Relaxed structures from a DFT study of CH2C(C)CCH adsorbed on Ru/Si-terminated CsCl-type RuSi(110)

They can include metastable forms and reference structures, such as a clean host or a free molecule. Learned potentials proposed many of the starting structures, and made any amorphous part.

A slab (C5H3Ru32Si32), relaxed in rev-vdW-DF2 with the first 32 atoms held:
72
Lattice="10.1525 0 0 -3.3842 9.5719 0 0 0 22.5" pbc="T T F"
Ru 0.846 1.196 6
Si 3.384 1.196 6
Ru 5.922 1.196 6
Si 8.46 1.196 6
Si 0 3.59 6
Ru 2.538 3.59 6
Si 5.076 3.59 6
Ru 7.614 3.59 6
Ru -0.846 5.982 6
Si 1.692 5.982 6
Ru 4.23 5.982 6
Si 6.768 5.982 6
Si -1.692 8.375 6
Ru 0.846 8.375 6
Si 3.384 8.375 6
Ru 5.922 8.375 6
Si 0 0 8.072
Ru 2.538 0 8.072
Si 5.076 0 8.072
Ru 7.614 0 8.072
Ru -0.846 2.393 8.072
Si 1.692 2.393 8.072
Ru 4.23 2.393 8.072
Si 6.768 2.393 8.072
Si -1.692 4.786 8.072
Ru 0.846 4.786 8.072
Si 3.384 4.786 8.072
Ru 5.922 4.786 8.072
Ru -2.538 7.179 8.072
Si 0 7.179 8.072
Ru 2.538 7.179 8.072
Si 5.076 7.179 8.072
Ru 5.892 1.172 10.021
Ru 0.861 1.172 10.064
Ru 2.556 3.579 10.071
Si 5.094 3.567 10.141
Ru 7.62 3.595 10.117
Ru 0.815 8.363 10.059
Si 3.397 1.201 10.164
Si 8.452 1.23 10.151
Si 0.029 3.583 10.172
Ru -0.896 5.986 10.172
Si 1.696 5.994 10.153
Ru 4.257 5.979 10.158
Si 6.765 5.981 10.178
Ru 5.922 8.35 10.16
Si -1.68 8.402 10.163
Si 3.353 8.399 10.153
Ru 2.579 0.017 12.104
Ru 7.549 0.15 12.102
Ru -0.762 2.335 12.097
Ru 4.303 2.409 12.092
Ru 0.955 4.796 12.111
Ru 2.446 7.246 12.104
Si 5.079 0.068 12.238
Si 1.77 2.413 12.233
Ru 5.926 4.769 12.195
Si -0.025 7.136 12.249
Si 6.747 9.561 12.226
Si 3.428 4.879 12.276
Ru -2.519 7.264 12.275
Si -1.414 4.642 12.416
Si 4.791 7.469 12.375
Si 6.902 2.429 12.712
C 5.915 6.474 13.357
C 7.489 4.827 13.826
C 6.659 3.714 14.066
C 7.081 6.234 14.146
C -2.205 7.251 14.58
H 5.897 3.724 14.854
H -2.602 8.21 14.91
H -1.223 6.969 14.966

A slab (C5H3Ru32Si32), relaxed in rev-vdW-DF2 with the first 32 atoms held:
72
Lattice="10.1525 0 0 -3.3842 9.5719 0 0 0 22.5" pbc="T T F"
Ru 0.846 1.196 6
Si 3.384 1.196 6
Ru 5.922 1.196 6
Si 8.46 1.196 6
Si 0 3.59 6
Ru 2.538 3.59 6
Si 5.076 3.59 6
Ru 7.614 3.59 6
Ru -0.846 5.982 6
Si 1.692 5.982 6
Ru 4.23 5.982 6
Si 6.768 5.982 6
Si -1.692 8.375 6
Ru 0.846 8.375 6
Si 3.384 8.375 6
Ru 5.922 8.375 6
Si 0 0 8.072
Ru 2.538 0 8.072
Si 5.076 0 8.072
Ru 7.614 0 8.072
Ru -0.846 2.393 8.072
Si 1.692 2.393 8.072
Ru 4.23 2.393 8.072
Si 6.768 2.393 8.072
Si -1.692 4.786 8.072
Ru 0.846 4.786 8.072
Si 3.384 4.786 8.072
Ru 5.922 4.786 8.072
Ru -2.538 7.179 8.072
Si 0 7.179 8.072
Ru 2.538 7.179 8.072
Si 5.076 7.179 8.072
Ru 0.875 1.245 10.047
Ru 5.91 1.222 10.026
Ru 2.583 3.642 10.096
Ru 7.577 3.614 10.114
Ru -0.84 5.971 10.066
Ru 4.321 6.037 10.089
Ru 0.851 8.354 10.098
Si 3.363 1.171 10.152
Si 8.446 1.191 10.158
Si -0.014 3.557 10.155
Si 5.033 3.571 10.202
Si 1.685 5.941 10.196
Si 6.786 5.975 10.22
Si -1.698 8.347 10.182
Si 3.314 8.395 10.157
Ru 5.981 8.445 10.197
Ru 7.431 0.107 12.106
Ru 4.195 2.258 12.113
Ru 9.277 2.308 12.111
Ru 0.78 4.681 12.113
Ru 2.521 7.064 12.142
Si 4.848 7.426 12.061
Ru -0.881 9.532 12.088
Si 6.746 2.437 12.25
Ru 5.91 4.682 12.227
Si 8.419 4.686 12.248
Ru -2.404 7.067 12.174
Si 0.022 7.125 12.255
Si 1.597 9.379 12.347
Si 1.593 2.235 12.36
Si 10.145 0.008 12.56
Si 3.076 4.303 12.605
C 4.013 5.749 13.235
C 5.926 7.155 13.529
C 5.279 5.882 13.945
C 6.811 8.19 13.884
C 5.922 4.737 14.495
H -2.768 8.233 14.815
H 5.317 3.912 14.874
H 6.903 4.866 14.959

A slab (C5H3Ru32Si32), relaxed in rev-vdW-DF2 with the first 32 atoms held:
72
Lattice="10.1525 0 0 -3.3842 9.5719 0 0 0 22.5" pbc="T T F"
Ru 0.846 1.196 6
Si 3.384 1.196 6
Ru 5.922 1.196 6
Si 8.46 1.196 6
Si 0 3.59 6
Ru 2.538 3.59 6
Si 5.076 3.59 6
Ru 7.614 3.59 6
Ru -0.846 5.982 6
Si 1.692 5.982 6
Ru 4.23 5.982 6
Si 6.768 5.982 6
Si -1.692 8.375 6
Ru 0.846 8.375 6
Si 3.384 8.375 6
Ru 5.922 8.375 6
Si 0 0 8.072
Ru 2.538 0 8.072
Si 5.076 0 8.072
Ru 7.614 0 8.072
Ru -0.846 2.393 8.072
Si 1.692 2.393 8.072
Ru 4.23 2.393 8.072
Si 6.768 2.393 8.072
Si -1.692 4.786 8.072
Ru 0.846 4.786 8.072
Si 3.384 4.786 8.072
Ru 5.922 4.786 8.072
Ru -2.538 7.179 8.072
Si 0 7.179 8.072
Ru 2.538 7.179 8.072
Si 5.076 7.179 8.072
Ru 0.853 1.205 10.078
Ru 5.934 1.188 10.12
Si -0.028 3.569 10.142
Ru 2.563 3.59 10.132
Ru 7.591 3.593 10.116
Ru -0.854 5.983 10.05
Si -1.662 8.408 10.144
Ru 0.855 8.369 10.113
Ru 5.899 8.408 10.097
Si 3.394 1.212 10.204
Si 8.476 1.2 10.177
Si 5.081 3.56 10.204
Si 1.624 6.007 10.15
Ru 4.263 5.967 10.159
Si 6.811 5.959 10.18
Si 3.376 8.394 10.231
Ru 2.527 0.042 12.127
Ru 9.32 2.35 12.118
Ru 0.707 4.745 12.086
Si 3.015 4.927 12.1
Ru -2.442 7.248 12.069
Si 5.325 7.156 12.065
Ru 4.361 2.433 12.234
Ru 2.516 7.289 12.216
Si 4.995 0.086 12.277
Si 6.857 2.305 12.29
Si 1.71 2.398 12.28
Ru 6.089 4.727 12.277
Si -1.676 4.785 12.308
Si 0.051 7.199 12.329
Ru 4.14 9.512 12.279
Si 6.725 9.55 12.338
C 4.209 4.298 13.298
C 4.31 6.819 13.59
C 3.777 8.068 13.909
C 4.786 5.412 14.007
C 6.092 5.23 14.535
H 6.673 6.091 14.87
H 3.357 8.364 14.879
H 6.335 4.269 14.989

A slab (C5H3Ru32Si32), relaxed in rev-vdW-DF2 with the first 32 atoms held:
72
Lattice="10.1525 0 0 -3.3842 9.5719 0 0 0 22.5" pbc="T T F"
Ru 0.846 1.196 6
Si 3.384 1.196 6
Ru 5.922 1.196 6
Si 8.46 1.196 6
Si 0 3.59 6
Ru 2.538 3.59 6
Si 5.076 3.59 6
Ru 7.614 3.59 6
Ru -0.846 5.982 6
Si 1.692 5.982 6
Ru 4.23 5.982 6
Si 6.768 5.982 6
Si -1.692 8.375 6
Ru 0.846 8.375 6
Si 3.384 8.375 6
Ru 5.922 8.375 6
Si 0 0 8.072
Ru 2.538 0 8.072
Si 5.076 0 8.072
Ru 7.614 0 8.072
Ru -0.846 2.393 8.072
Si 1.692 2.393 8.072
Ru 4.23 2.393 8.072
Si 6.768 2.393 8.072
Si -1.692 4.786 8.072
Ru 0.846 4.786 8.072
Si 3.384 4.786 8.072
Ru 5.922 4.786 8.072
Ru -2.538 7.179 8.072
Si 0 7.179 8.072
Ru 2.538 7.179 8.072
Si 5.076 7.179 8.072
Ru 0.858 1.185 10.123
Ru 5.899 1.225 10.104
Si 8.431 1.184 10.138
Si -0.067 3.596 10.148
Ru 7.601 3.621 10.066
Ru 4.228 5.979 10.077
Ru 0.842 8.377 10.091
Ru 5.937 8.38 10.066
Si 3.384 1.172 10.193
Ru 2.536 3.59 10.196
Si 5.086 3.602 10.203
Ru -0.78 5.957 10.151
Si 1.715 6.005 10.185
Si 6.78 5.996 10.165
Si -1.679 8.37 10.176
Si 3.401 8.374 10.159
Si 1.328 2.448 12.072
Ru 9.159 2.375 12.09
Ru 5.941 4.834 12.115
Ru -2.525 7.21 12.105
Ru 2.566 7.214 12.104
Ru 4.261 9.566 12.102
Ru -0.728 9.55 12.207
Ru 4.364 2.35 12.255
Si 6.755 2.344 12.322
Si -1.676 4.811 12.285
Ru 0.88 4.84 12.309
Si 3.48 4.892 12.291
Si -0.002 7.214 12.3
Si 5.097 7.198 12.299
Si 1.789 9.549 12.256
Si 6.768 9.556 12.29
C 2.507 1.782 13.281
C 2.5 4.205 13.887
C 3.116 2.811 14.047
C 1.337 4.733 14.291
C 4.444 2.637 14.52
H 4.721 1.663 14.927
H 4.993 3.498 14.908
H 0.778 4.74 15.228

A slab (C5H3Ru32Si32), relaxed in rev-vdW-DF2 with the first 32 atoms held:
72
Lattice="10.1525 0 0 -3.3842 9.5719 0 0 0 22.5" pbc="T T F"
Ru 0.846 1.196 6
Si 3.384 1.196 6
Ru 5.922 1.196 6
Si 8.46 1.196 6
Si 0 3.59 6
Ru 2.538 3.59 6
Si 5.076 3.59 6
Ru 7.614 3.59 6
Ru -0.846 5.982 6
Si 1.692 5.982 6
Ru 4.23 5.982 6
Si 6.768 5.982 6
Si -1.692 8.375 6
Ru 0.846 8.375 6
Si 3.384 8.375 6
Ru 5.922 8.375 6
Si 0 0 8.072
Ru 2.538 0 8.072
Si 5.076 0 8.072
Ru 7.614 0 8.072
Ru -0.846 2.393 8.072
Si 1.692 2.393 8.072
Ru 4.23 2.393 8.072
Si 6.768 2.393 8.072
Si -1.692 4.786 8.072
Ru 0.846 4.786 8.072
Si 3.384 4.786 8.072
Ru 5.922 4.786 8.072
Ru -2.538 7.179 8.072
Si 0 7.179 8.072
Ru 2.538 7.179 8.072
Si 5.076 7.179 8.072
Ru 0.833 1.2 10.076
Ru 5.907 1.171 10.084
Ru 2.544 3.557 10.061
Si 5.064 3.57 10.128
Ru 7.604 3.58 10.084
Ru 4.217 5.954 10.057
Si -1.686 8.392 10.142
Ru 0.842 8.363 10.097
Ru 5.927 8.386 10.072
Si 3.385 1.204 10.18
Si 8.46 1.214 10.171
Si 0.006 3.586 10.176
Ru -0.866 5.985 10.172
Si 1.698 5.973 10.151
Si 6.744 5.998 10.193
Si 3.417 8.376 10.192
Ru 2.498 0.017 12.084
Ru -0.815 2.395 12.134
Ru 4.272 2.431 12.113
Ru 0.958 4.747 12.097
Ru 5.958 4.774 12.136
Ru 2.555 7.218 12.123
Si 5.023 0.028 12.201
Ru 7.58 0.067 12.152
Si 1.739 2.381 12.226
Si 3.471 4.889 12.249
Ru 7.555 7.221 12.178
Si 6.674 9.526 12.226
Si 6.821 2.484 12.327
Si 0.143 7.132 12.381
Si -1.54 4.723 12.468
Si 4.661 7.513 13.12
C 6.062 6.39 13.468
C -1.859 5.984 13.874
C -1.028 7.118 13.856
C 6.959 6.025 14.562
H -1.131 7.9 14.618
C 6.712 5.866 15.875
H 5.704 5.984 16.276
H 7.515 5.61 16.566
